Relaxed point defects in AuNaPd6 (Fm-3m)

Each is one defect in a periodic cell, named by the atoms that it adds and removes. Nearby atoms may have rearranged, and its site needn't be the most stable one. Unless it was free, the lattice is the bulk crystal's, which may come from another functional.

One interstitial C atom (Au8CNa8Pd48), relaxed in r2SCAN with the lattice free:
65
Lattice="-7.9362 0 7.9362 0 -7.9362 7.9362 15.8725 15.8725 -15.8725" pbc="T T T"
Pd 13.877 13.865 -11.9
Pd 9.917 11.894 -9.911
Pd 13.877 11.887 -9.911
Pd 11.888 13.865 -9.911
Pd 9.917 9.906 -7.923
Pd 13.877 9.905 -7.93
Na 7.935 11.9 -7.917
Au 11.892 11.89 -7.927
Pd 9.908 13.874 -7.926
Pd 13.877 7.917 -5.952
Pd 11.888 9.906 -5.952
Pd 5.94 7.917 -5.935
Pd 9.908 7.923 -5.943
Pd 7.929 9.906 -5.935
Pd 5.941 11.894 -5.935
Pd 9.908 11.891 -5.943
Pd 7.926 13.874 -5.943
Pd 5.94 5.946 -3.963
Pd 9.908 5.937 -3.957
Na 7.925 7.921 -3.96
Au 11.873 7.902 -3.979
Pd 5.94 9.905 -3.957
Pd 9.9 9.906 -3.963
Au 7.925 11.89 -3.96
Pd 5.94 4 -1.975
Pd 3.952 5.946 -1.976
Pd 7.929 5.946 -1.975
Pd 1.981 7.917 -1.976
Pd 5.94 7.924 -1.975
Pd 9.9 7.917 -1.975
Pd 3.959 9.905 -1.975
Pd 7.922 9.905 -1.975
Pd 1.964 1.969 0.013
Au 3.937 3.973 0.028
Pd 1.972 5.937 0.007
Pd 5.941 5.946 0.013
Au 0.008 7.902 0.028
Na 3.956 7.921 0.01
Au 7.925 7.921 0.01
Pd 5.94 1.969 0.055
Pd 1.972 -0.016 1.993
Pd -0.008 1.969 1.985
Pd 3.952 1.969 2.001
Pd 1.972 3.951 1.993
Pd -0.014 5.937 1.993
Pd 3.958 5.937 1.993
Pd -1.996 1.969 3.931
Pd 1.972 -1.999 3.975
Na -0.001 -0.025 3.966
Au 3.956 -0.016 3.976
Pd 1.981 1.969 3.973
Au 0.008 3.973 3.957
Na 3.956 3.954 3.976
Pd 1.964 -3.979 5.961
Pd -0.008 -2.007 5.961
Pd -1.996 -0.061 5.961
Pd -4.026 1.969 5.961
C -1.996 1.969 5.961
Pd 0.034 1.969 5.961
Na -0.011 -3.982 7.946
Pd -1.996 -2.007 7.949
Na -3.991 -0.025 7.956
Pd -1.996 -3.979 9.921
Pd -3.982 -1.999 9.929
Na -3.991 -3.972 11.903
